Relaxed structures: I4/mcm Hf2Si(101) on Pna21 ZnSiN2(010)

4 cells of Hf2Si(101) on 4 of ZnSiN2(010), with [1-1-1] along [100]; the film is strained by −0.9% and −2.7% in the plane and +1.1% along its normal. The learned potential PET-MAD placed the film on the substrate, for up to three pairs of terminations. DFT then relaxed up to 6 Å on each side of the interface, with the rest of the substrate held and the rest of the film rigid, and the same atoms of each slab alone.

The strained slab of I4/mcm Hf2Si(101) alone (48 Hf and 24 Si atoms), relaxed in r2SCAN+rVV10:
72
Lattice="0 5.2289 0 -20.0745 0 0 0 0 24" pbc="T T F"
Hf -18.375 0.477 6.647
Hf -13.356 1.784 6.647
Hf -8.338 3.091 6.647
Hf -3.319 4.398 6.647
Si -9.139 0.465 6.8
Si -4.121 1.772 6.8
Si -19.176 3.079 6.8
Si -14.158 4.386 6.8
Hf -6.437 0.433 7.338
Hf -1.418 1.74 7.338
Hf -16.474 3.048 7.338
Hf -11.455 4.355 7.338
Hf -15.899 0.513 8.524
Hf -10.881 1.821 8.524
Hf -5.862 3.128 8.524
Hf -0.844 4.435 8.524
Si -13.197 0.401 8.953
Si -8.178 1.708 8.953
Si -3.16 3.016 8.953
Si -18.216 4.323 8.953
Hf -3.919 0.394 9.284
Hf -18.975 1.701 9.284
Hf -13.956 3.008 9.284
Hf -8.938 4.316 9.284
Hf -6.455 0.377 10.615
Hf -1.436 1.684 10.615
Hf -16.492 2.991 10.615
Hf -11.474 4.298 10.615
Si -17.25 0.367 10.965
Si -12.232 1.674 10.965
Si -7.213 2.982 10.965
Si -2.195 4.289 10.965
Hf -14.547 0.293 11.357
Hf -9.529 1.6 11.357
Hf -4.51 2.907 11.357
Hf -19.566 4.214 11.357
Hf -3.925 0.424 12.633
Hf -18.981 1.731 12.633
Hf -13.962 3.038 12.633
Hf -8.944 4.346 12.633
Si -1.22 0.326 13.032
Si -16.276 1.633 13.032
Si -11.257 2.94 13.032
Si -6.238 4.247 13.032
Hf -12.02 0.324 13.389
Hf -7.001 1.632 13.389
Hf -1.983 2.939 13.389
Hf -17.039 4.246 13.389
Hf -14.554 0.292 14.719
Hf -9.535 1.599 14.719
Hf -4.516 2.907 14.719
Hf -19.572 4.214 14.719
Si -5.28 0.281 15.032
Si -0.262 1.588 15.032
Si -15.318 2.895 15.032
Si -10.299 4.202 15.032
Hf -2.586 0.19 15.476
Hf -17.642 1.497 15.476
Hf -12.624 2.804 15.476
Hf -7.605 4.112 15.476
Hf -12.051 0.262 16.661
Hf -7.032 1.57 16.661
Hf -2.014 2.877 16.661
Hf -17.07 4.184 16.661
Si -9.351 0.268 17.24
Si -4.332 1.575 17.24
Si -19.388 2.882 17.24
Si -14.37 4.189 17.24
Hf -0.018 0.242 17.361
Hf -15.074 1.549 17.361
Hf -10.055 2.856 17.361
Hf -5.036 4.164 17.361

The interface (48 Hf, 96 N, 72 Si and 48 Zn atoms), relaxed in r2SCAN+rVV10:
264
Lattice="0 5.2289 0 -20.0745 0 0 0 0 43.2" pbc="T T F"
N -17.053 2.119 6.672
N -12.035 2.119 6.672
N -7.016 2.119 6.672
N -1.998 2.119 6.672
Zn -15.177 2.077 6.965
Zn -10.158 2.077 6.965
Zn -5.139 2.077 6.965
Zn -0.121 2.077 6.965
N -19.275 0.33 7.072
N -14.257 0.33 7.072
N -9.238 0.33 7.072
N -4.219 0.33 7.072
Si -17.65 0.675 7.179
Si -12.631 0.675 7.179
Si -7.613 0.675 7.179
Si -2.594 0.675 7.179
N -16.779 4.924 8.263
N -11.761 4.924 8.263
N -6.742 4.924 8.263
N -1.724 4.924 8.263
Zn -17.575 3.094 8.355
Zn -12.557 3.094 8.355
Zn -7.538 3.094 8.355
Zn -2.519 3.094 8.355
Si -20.056 4.845 8.427
Si -15.038 4.845 8.427
Si -10.019 4.845 8.427
Si -5.001 4.845 8.427
N -19.595 3.181 8.602
N -14.577 3.181 8.602
N -9.558 3.181 8.602
N -4.539 3.181 8.602
N -19.602 0.561 9.843
N -14.584 0.561 9.843
N -9.565 0.561 9.843
N -4.547 0.561 9.843
Zn -17.566 0.447 10.043
Zn -12.547 0.447 10.043
Zn -7.528 0.447 10.043
Zn -2.51 0.447 10.043
Si -15.064 2.239 10
Si -10.045 2.239 10
Si -5.027 2.239 10
Si -0.008 2.239 10
N -16.803 2.33 10.147
N -11.784 2.33 10.147
N -6.765 2.33 10.147
N -1.747 2.33 10.147
N -19.309 2.91 11.398
N -14.29 2.91 11.398
N -9.271 2.91 11.398
N -4.253 2.91 11.398
Si -17.57 2.994 11.552
Si -12.551 2.994 11.552
Si -7.533 2.994 11.552
Si -2.514 2.994 11.552
Zn -15.056 4.793 11.559
Zn -10.038 4.793 11.559
Zn -5.019 4.793 11.559
Zn 0 4.793 11.559
N -17.089 4.665 11.723
N -12.071 4.665 11.723
N -7.052 4.665 11.723
N -2.033 4.665 11.723
N -17.089 2.051 12.948
N -12.071 2.051 12.948
N -7.052 2.051 12.948
N -2.033 2.051 12.948
Si -17.569 0.38 13.115
Si -12.55 0.38 13.115
Si -7.531 0.38 13.115
Si -2.513 0.38 13.115
Zn -15.056 2.178 13.12
Zn -10.037 2.178 13.12
Zn -5.018 2.178 13.12
Zn 0 2.178 13.12
N -19.304 0.291 13.28
N -14.285 0.291 13.28
N -9.267 0.291 13.28
N -4.248 0.291 13.28
N -16.794 4.938 14.514
N -11.776 4.938 14.514
N -6.757 4.938 14.514
N -1.739 4.938 14.514
Zn -17.565 3.051 14.674
Zn -12.546 3.051 14.674
Zn -7.528 3.051 14.674
Zn -2.509 3.051 14.674
Si -15.059 4.849 14.678
Si -10.041 4.849 14.678
Si -5.022 4.849 14.678
Si -0.003 4.849 14.678
N -19.599 3.178 14.845
N -14.58 3.178 14.845
N -9.561 3.178 14.845
N -4.543 3.178 14.845
N -19.599 0.563 16.07
N -14.58 0.563 16.07
N -9.561 0.563 16.07
N -4.543 0.563 16.07
Zn -17.565 0.436 16.242
Zn -12.546 0.436 16.242
Zn -7.528 0.436 16.242
Zn -2.509 0.436 16.242
Si -15.059 2.235 16.238
Si -10.041 2.235 16.238
Si -5.022 2.235 16.238
Si -0.003 2.235 16.238
N -16.794 2.323 16.402
N -11.776 2.323 16.402
N -6.757 2.323 16.402
N -1.739 2.323 16.402
N -19.304 2.906 17.636
N -14.285 2.906 17.636
N -9.267 2.906 17.636
N -4.248 2.906 17.636
Si -17.569 2.994 17.8
Si -12.55 2.994 17.8
Si -7.531 2.994 17.8
Si -2.513 2.994 17.8
Zn -15.056 4.792 17.796
Zn -10.037 4.792 17.796
Zn -5.018 4.792 17.796
Zn 0 4.792 17.796
N -17.089 4.665 17.967
N -12.071 4.665 17.967
N -7.052 4.665 17.967
N -2.033 4.665 17.967
N -12.065 2.029 19.191
N -17.079 2.053 19.184
N -7.063 2.053 19.217
N -2.047 2.069 19.208
Si -17.578 0.386 19.325
Si -2.531 0.393 19.336
Zn -10.033 2.138 19.346
Si -12.549 0.357 19.369
Si -7.53 0.368 19.385
Zn -15.06 2.148 19.355
Zn -20.071 2.208 19.407
Zn -5.011 2.214 19.41
N -9.271 0.247 19.536
N -19.309 0.309 19.486
N -14.277 0.264 19.515
N -4.274 0.304 19.519
N -16.774 4.911 20.673
N -1.747 4.931 20.697
N -11.789 4.878 20.772
N -6.779 4.938 20.816
Zn -12.569 2.989 20.907
Zn -17.595 3.074 20.88
Zn -2.53 3.09 20.939
Si -15.063 4.8 20.894
Si -10.056 4.776 20.913
Si -0.012 4.909 20.92
Zn -7.529 3.02 20.97
Si -5.028 4.908 20.96
N -14.569 3.131 21.11
N -9.597 3.102 21.113
N -19.595 3.251 21.137
N -4.575 3.243 21.197
Zn -17.713 0.52 22.227
N -19.665 0.676 22.226
N -14.548 0.491 22.282
N -9.574 0.485 22.302
Zn -2.353 0.577 22.332
N -4.502 0.69 22.268
Si -15.069 2.147 22.468
Si -10.128 2.127 22.459
Si 0.001 2.296 22.544
Zn -12.565 0.247 22.579
Zn -7.464 0.344 22.642
N -11.869 2.174 22.649
N -16.779 2.262 22.574
Si -5.054 2.301 22.603
N -1.742 2.421 22.701
N -6.818 2.285 22.76
N -17.146 4.751 23.749
N -9.421 2.739 23.913
Si -17.531 3.103 23.877
Zn -15.164 4.72 23.936
N -14.413 2.694 24.012
N -19.223 2.761 24.003
Zn -9.888 4.843 24.02
N -2.151 4.82 24.008
Zn -4.155 0.034 24.098
Si -12.656 2.734 24.107
Si -7.696 2.871 24.149
N -4.292 2.923 24.085
Si -2.526 3.147 24.054
N -12.253 4.418 24.41
N -7.477 4.561 24.453
Zn -18.353 0.346 25.05
Hf -1.066 0.058 25.655
Hf -15.755 1.534 25.71
Hf -10.556 2.681 25.729
Hf -5.792 4.142 25.703
Si -11.556 0.056 25.921
Si -6.642 1.592 26.098
Si -1.657 2.694 26.209
Hf -19.042 2.767 26.152
Si -16.623 4.061 26.22
Hf -4.011 1.538 26.334
Hf -13.923 3.995 26.298
Hf -8.816 0.03 26.497
Hf -18.358 0.236 27.725
Hf -13.287 1.512 27.71
Hf -3.32 4.213 27.81
Hf -8.332 2.792 27.851
Si -15.613 0.088 28.101
Si -10.594 1.367 28.118
Si -5.634 2.783 28.109
Si -0.585 4.022 28.12
Hf -11.358 3.991 28.436
Hf -6.383 0.155 28.474
Hf -1.384 1.377 28.505
Hf -16.381 2.685 28.522
Hf -8.908 0.048 29.816
Hf -3.912 1.394 29.803
Hf -18.95 2.651 29.785
Hf -13.912 3.95 29.785
Si -19.703 0.029 30.144
Si -14.671 1.332 30.14
Si -9.683 2.656 30.182
Si -4.662 4 30.166
Hf -11.992 1.247 30.505
Hf -1.957 3.886 30.526
Hf -17.001 5.183 30.507
Hf -6.969 2.588 30.551
Hf -6.374 0.096 31.819
Hf -1.355 1.403 31.819
Hf -16.411 2.711 31.819
Hf -11.393 4.018 31.819
Si -18.724 1.305 32.218
Si -13.706 2.612 32.218
Si -8.687 3.92 32.218
Si -3.669 5.227 32.218
Hf -9.45 1.304 32.576
Hf -4.432 2.611 32.576
Hf -19.488 3.918 32.576
Hf -14.469 5.226 32.576
Hf -11.984 1.272 33.906
Hf -6.965 2.579 33.906
Hf -1.947 3.886 33.906
Hf -17.003 5.194 33.906
Si -2.711 1.26 34.218
Si -17.767 2.567 34.218
Si -12.748 3.875 34.218
Si -7.729 5.182 34.218
Hf -0.017 1.17 34.662
Hf -15.073 2.477 34.662
Hf -10.054 3.784 34.662
Hf -5.035 5.091 34.662
Hf -9.481 1.242 35.847
Hf -4.463 2.549 35.847
Hf -19.519 3.856 35.847
Hf -14.5 5.164 35.847
Si -6.781 1.247 36.426
Si -1.763 2.554 36.426
Si -16.819 3.862 36.426
Si -11.8 5.169 36.426
Hf -17.523 1.221 36.547
Hf -12.504 2.529 36.547
Hf -7.485 3.836 36.547
Hf -2.467 5.143 36.547
